Relaxed point defects in YNiSi2 (Cmcm)

Each is one defect in a periodic cell, named by the atoms that it adds and removes. Nearby atoms may have rearranged, and its site needn't be the most stable one. Unless it was free, the lattice is the bulk crystal's, which may come from another functional.

One Y vacancy (Ni18Si36Y17), relaxed in r2SCAN:
71
Lattice="-5.9814 -8.179 0 0 -16.358 0 0 0 11.8747" pbc="T T T"
Si -4.045 -20.498 0.99
Si -1.994 -17.022 0.99
Y -3.962 -14.616 0.99
Si -1.937 -12.319 0.99
Ni -3.975 -11.099 0.99
Ni 0 -11.054 0.99
Si -3.988 -8.843 0.99
Si 0 -8.822 0.99
Y -2.019 -6.437 0.99
Si 0 -4.095 0.99
Ni -2.006 -2.92 0.99
Si -1.926 -15.684 2.935
Si 0 -12.32 2.911
Si -4.056 -7.505 2.935
Ni -3.975 -21.618 2.984
Y -4.001 -18.112 2.959
Ni -2.006 -13.439 2.984
Si -3.989 -12.263 2.966
Y -1.981 -9.933 2.959
Si 0 -7.518 2.968
Ni 0 -5.265 2.97
Si -1.992 -4.084 2.966
Y 0 -1.743 2.966
Si -1.998 -17.009 4.922
Y -3.986 -14.632 4.939
Y 0 -14.608 4.936
Ni -3.988 -11.09 4.948
Ni 0 -11.105 4.932
Si -3.984 -8.83 4.922
Si 0 -8.844 4.945
Y -1.996 -6.453 4.939
Ni -1.994 -2.911 4.948
Si -3.986 -20.445 4.952
Si -1.996 -12.266 4.952
Si 0 -4.095 4.953
Ni -3.988 -21.625 6.927
Y -3.991 -18.097 6.927
Si -1.996 -15.706 6.927
Ni -1.993 -13.446 6.927
Si -3.992 -12.268 6.927
Si 0 -12.262 6.927
Y -1.99 -9.918 6.927
Si -3.986 -7.527 6.927
Si 0 -7.526 6.927
Ni 0 -5.274 6.927
Si -1.989 -4.089 6.927
Y 0 -1.726 6.927
Si -3.986 -20.445 8.901
Si -1.998 -17.009 8.931
Y -3.986 -14.632 8.915
Y 0 -14.608 8.918
Si -1.996 -12.266 8.901
Ni -3.988 -11.09 8.906
Ni 0 -11.105 8.922
Si -3.984 -8.83 8.931
Si 0 -8.844 8.909
Y -1.996 -6.453 8.915
Si 0 -4.095 8.901
Ni -1.994 -2.911 8.906
Ni -3.975 -21.618 10.869
Y -4.001 -18.112 10.895
Si -1.926 -15.684 10.919
Ni -2.006 -13.439 10.869
Si -3.989 -12.263 10.888
Si 0 -12.32 10.943
Y -1.981 -9.933 10.895
Si -4.056 -7.505 10.919
Si 0 -7.518 10.886
Ni 0 -5.265 10.883
Si -1.992 -4.084 10.888
Y 0 -1.743 10.888

One Ni vacancy (Ni17Si36Y18), relaxed in r2SCAN:
71
Lattice="-5.9814 -8.179 0 0 -16.358 0 0 0 11.8747" pbc="T T T"
Si -4.033 -20.431 0.99
Si -1.986 -17.028 0.99
Y 0 -14.685 0.99
Y -3.992 -14.622 0.99
Si -1.949 -12.252 0.99
Ni -3.961 -11.109 0.99
Si -3.995 -8.849 0.99
Si 0 -8.848 0.99
Y -1.99 -6.443 0.99
Si 0 -4.092 0.99
Ni -2.02 -2.93 0.99
Ni -4.011 -21.614 2.949
Ni -1.97 -13.435 2.949
Si 0 -12.246 2.924
Y -3.998 -18.096 2.955
Si -1.992 -15.699 2.961
Si -3.984 -12.275 2.973
Y -1.983 -9.917 2.955
Si -3.99 -7.52 2.961
Si 0 -7.508 2.958
Ni 0 -5.249 2.974
Si -1.998 -4.096 2.973
Y 0 -1.749 2.968
Si -1.998 -17.017 4.942
Y -3.984 -14.623 4.939
Ni -3.984 -11.095 4.95
Ni 0 -11.091 4.92
Si -3.983 -8.838 4.942
Si 0 -8.827 4.944
Y -1.997 -6.444 4.939
Si 0 -4.087 4.949
Ni -1.997 -2.916 4.95
Si -3.991 -20.46 4.95
Y 0 -14.63 4.952
Si -1.99 -12.281 4.95
Ni -3.992 -21.628 6.927
Y -3.99 -18.089 6.927
Si -1.997 -15.705 6.927
Ni -1.99 -13.449 6.927
Si -3.978 -12.265 6.927
Si 0 -12.258 6.927
Y -1.991 -9.91 6.927
Si -3.984 -7.526 6.927
Si 0 -7.517 6.927
Ni 0 -5.256 6.927
Si -2.003 -4.086 6.927
Y 0 -1.73 6.927
Si -3.991 -20.46 8.904
Si -1.998 -17.017 8.912
Y -3.984 -14.623 8.915
Y 0 -14.63 8.902
Si -1.99 -12.281 8.904
Ni -3.984 -11.095 8.904
Ni 0 -11.091 8.934
Si -3.983 -8.838 8.912
Si 0 -8.827 8.91
Y -1.997 -6.444 8.915
Si 0 -4.087 8.905
Ni -1.997 -2.916 8.904
Ni -4.011 -21.614 10.904
Y -3.998 -18.096 10.899
Si -1.992 -15.699 10.893
Ni -1.97 -13.435 10.904
Si -3.984 -12.275 10.881
Si 0 -12.246 10.93
Y -1.983 -9.917 10.899
Si -3.99 -7.52 10.893
Si 0 -7.508 10.896
Ni 0 -5.249 10.88
Si -1.998 -4.096 10.881
Y 0 -1.749 10.886

One Si vacancy (Ni18Si35Y18), relaxed in r2SCAN:
71
Lattice="-5.9814 -8.179 0 0 -16.358 0 0 0 11.8747" pbc="T T T"
Si -3.951 -20.443 0.99
Si -2.026 -17.005 0.99
Y -3.996 -14.62 0.99
Y 0 -14.634 0.99
Si -2.031 -12.264 0.99
Ni 0 -11.25 0.99
Ni -3.995 -11.074 0.99
Si -3.956 -8.826 0.99
Y -1.986 -6.441 0.99
Si 0 -4.084 0.99
Ni -1.986 -2.895 0.99
Ni -3.984 -21.625 2.97
Y -4.015 -18.101 2.975
Si -1.978 -15.695 2.966
Ni -1.997 -13.446 2.97
Si -3.989 -12.265 2.96
Si 0 -12.263 3.012
Y -1.966 -9.922 2.975
Si 0 -7.588 2.953
Si -4.003 -7.516 2.966
Ni 0 -5.277 2.956
Si -1.992 -4.086 2.96
Y 0 -1.733 2.966
Si -3.997 -20.447 4.948
Si -2.004 -17.017 4.94
Y -4.001 -14.618 4.934
Si -1.985 -12.268 4.948
Ni -3.985 -11.094 4.941
Si -3.977 -8.838 4.94
Y -1.98 -6.439 4.934
Si 0 -4.087 4.939
Ni -1.997 -2.915 4.941
Y 0 -14.633 4.958
Ni 0 -11.072 4.971
Si 0 -8.807 4.959
Ni -3.985 -21.625 6.927
Y -3.982 -18.087 6.927
Si -1.995 -15.703 6.927
Ni -1.996 -13.446 6.927
Si -3.985 -12.258 6.927
Si 0 -12.268 6.927
Y -1.999 -9.908 6.927
Si -3.987 -7.524 6.927
Si 0 -7.504 6.927
Ni 0 -5.251 6.927
Si -1.996 -4.079 6.927
Y 0 -1.73 6.927
Si -3.997 -20.447 8.906
Si -2.004 -17.017 8.914
Y -4.001 -14.618 8.919
Y 0 -14.633 8.896
Si -1.985 -12.268 8.906
Ni -3.985 -11.094 8.913
Ni 0 -11.072 8.883
Si -3.977 -8.838 8.914
Si 0 -8.807 8.894
Y -1.98 -6.439 8.919
Si 0 -4.087 8.915
Ni -1.997 -2.915 8.913
Si 0 -12.263 10.841
Ni -3.984 -21.625 10.884
Y -4.015 -18.101 10.879
Si -1.978 -15.695 10.888
Ni -1.997 -13.446 10.884
Si -3.989 -12.265 10.894
Y -1.966 -9.922 10.879
Si 0 -7.588 10.9
Si -4.003 -7.516 10.888
Ni 0 -5.277 10.898
Si -1.992 -4.086 10.894
Y 0 -1.733 10.888
